Relaxed structures from a DFT study of interstitial O in amorphous In-Ga-Zn oxide (In:Ga:Zn = 1:2:1)

They can include metastable forms and reference structures, such as a clean host or a free molecule. Learned potentials proposed many of the starting structures, and made any amorphous part.

A periodic cell (Ga36In18O100Zn18, charge -2), relaxed in HSE06:
172
Lattice="13.0268 0 0 0 13.0268 0 0 0 13.0268" pbc="T T T"
Ga 3.351 8.237 0.026
O 8.485 12.962 0.086
O 12.791 3.842 0.167
Ga 10.414 8.083 0.342
O 3.337 12.613 0.334
Ga 1.362 2.905 0.396
O 8.113 5.426 0.51
O 4.835 9.129 0.509
O 6.978 2.564 0.563
Ga 8.59 1.607 0.67
O 12.382 8.467 0.737
Ga 11.966 10.336 0.704
O 10.181 9.907 0.781
Ga 11.258 3.125 0.951
Zn 8.781 11.269 1.012
O 0.307 11.631 0.96
Ga 1.413 6.005 1.128
Ga 0.01 0.481 1.251
O 2.261 4.369 1.337
O 1.527 1.519 1.54
O 4.257 2.432 1.472
O 2.863 7.138 1.501
O 7.311 9.942 1.566
O 11.612 1.587 1.862
Ga 9.119 5.591 2.002
O 9.672 7.366 1.96
O 10.586 4.479 2.108
In 3.387 0.334 2.256
Zn 5.616 9.001 2.28
Ga 3.731 4.002 2.384
O 5.465 4.62 2.382
O 0.209 6.196 2.449
O 8.468 1.719 2.517
Ga 8.366 8.65 2.523
In 6.317 2.244 2.553
O 6.89 7.522 2.567
Zn 12.628 8.128 2.738
O 9.652 11.96 2.708
O 5.525 0.274 2.806
O 11.99 10.125 2.773
O 2.899 11.402 2.876
In 0.861 11.019 3.096
Ga 6.429 5.909 3.244
Ga 2.706 7.848 3.195
O 1.28 8.939 3.341
O 0.25 0.015 3.451
O 4.229 8.738 3.524
Ga 9.175 0.428 3.619
O 8.152 5.215 3.606
In 11.813 5.224 3.615
Zn 12.061 1.545 3.734
Ga 10.457 10.608 3.675
O 9.166 9.363 3.968
O 3.099 0.953 4.247
O 3.174 3.938 4.173
O 12.502 3.389 4.273
Ga 6.001 12.528 4.386
O 6.05 2.667 4.571
O 12.049 7.101 4.559
In 3.466 10.325 4.604
O 7.729 0.133 4.726
O 10.589 0.786 4.738
O 2.388 6.774 4.673
O 5.567 6.294 4.777
O 5.506 10.842 4.835
Zn 1.35 3.729 4.894
Zn 4.21 2.261 5.071
Zn 3.819 5.516 5.12
O 1.603 11.104 5.207
In 1.448 0.212 5.271
Ga 8.595 4.627 5.364
O 11.105 11.007 5.388
O 10.421 5.047 5.474
Ga 0.715 7.012 5.455
O 8.562 2.853 5.688
Ga 7.132 1.628 5.753
O 5.543 0.417 5.975
O 1.112 2.179 6.018
Zn 11.748 3.527 6.114
O 0.6 5.225 6.055
Zn 10.822 6.944 6.088
Ga 11.173 12.966 6.288
O 3.703 9.155 6.432
Ga 6.122 6.464 6.506
O 0.433 8.448 6.516
In 6.016 9.911 6.633
In 0.223 10.516 6.698
O 12.935 12.618 6.68
O 7.586 5.395 6.768
O 9.52 8.165 6.843
In 9.856 10.186 6.823
O 4.423 5.753 7.022
O 7.831 10.853 6.955
O 11.198 1.774 7.113
O 4.027 2.403 7.067
Zn 3.276 7.352 7.277
O 2.691 0.194 7.411
Zn 9.32 2.297 7.417
O 6.288 8.027 7.411
Ga 4.51 0.579 7.458
O 7.734 1.126 7.53
Ga 2.152 2.103 7.512
O 10.037 12.223 7.57
Ga 8.225 12.415 7.899
O 12.286 3.934 8.013
Ga 0.826 5.013 7.994
O 1.616 6.685 8.108
O 11.389 6.75 8.133
O 11.758 9.843 8.104
O 2.227 3.817 8.213
Zn 4.276 4.175 8.247
Ga 3.342 9.867 8.157
O 4.933 10.784 8.198
O 1.704 10.599 8.293
Zn 12.966 8.052 8.409
Ga 12.296 2.114 8.59
Ga 9.851 7.751 8.604
O 9.253 3.695 8.716
Zn 10.781 5.002 8.842
O 0.997 1.615 8.965
O 6.003 3.514 8.956
In 7.511 4.942 8.996
O 5.195 0.318 9.085
O 3.664 8.26 9.073
In 1.574 12.521 9.143
Zn 5.645 8.046 9.364
O 8.946 6.453 9.492
O 9.696 9.292 9.637
O 7.786 11.997 9.611
Zn 5.919 11.434 9.702
In 6.375 1.743 9.899
O 12.716 12.293 9.867
O 3.549 5.044 9.997
O 6.161 6.281 10.008
In 11.416 10.664 10.01
O 11.318 1.833 10.097
O 0.73 5.061 10.085
In 2.215 6.826 10.175
Zn 2.103 3.681 10.268
O 0.484 8.012 10.303
O 6.573 9.243 10.562
In 9.614 2.878 10.738
O 8.174 1.369 10.79
O 10.771 4.653 10.767
Ga 8.392 9.256 10.926
O 2.615 12.217 10.88
Ga 11.885 0.362 11.094
O 7.954 4.296 11.146
Ga 4.834 5.699 11.091
O 10.408 12.248 11.056
Ga 8.582 12.528 11.259
O 4.928 1.549 11.53
In 9.2 6.007 11.59
O 5.494 11.751 11.55
In 12.478 5.372 11.696
O 3.734 7.077 11.69
Ga 4.105 12.905 11.725
O 12.266 10.044 11.814
O 2.527 2.944 12
O 8.204 10.756 11.983
Ga 0.374 8.536 12.087
O 8.877 7.991 12.161
O 5.249 4.416 12.373
O 12.797 0.966 12.502
O 0.99 6.597 12.478
Ga 4.279 2.816 12.644
O 10.976 6.505 12.58
O 1.979 9.381 12.608
In 6.266 10.162 12.561
Zn 1.969 11.377 12.646
Ga 7.054 4.174 12.767
O 9.849 2.694 12.889
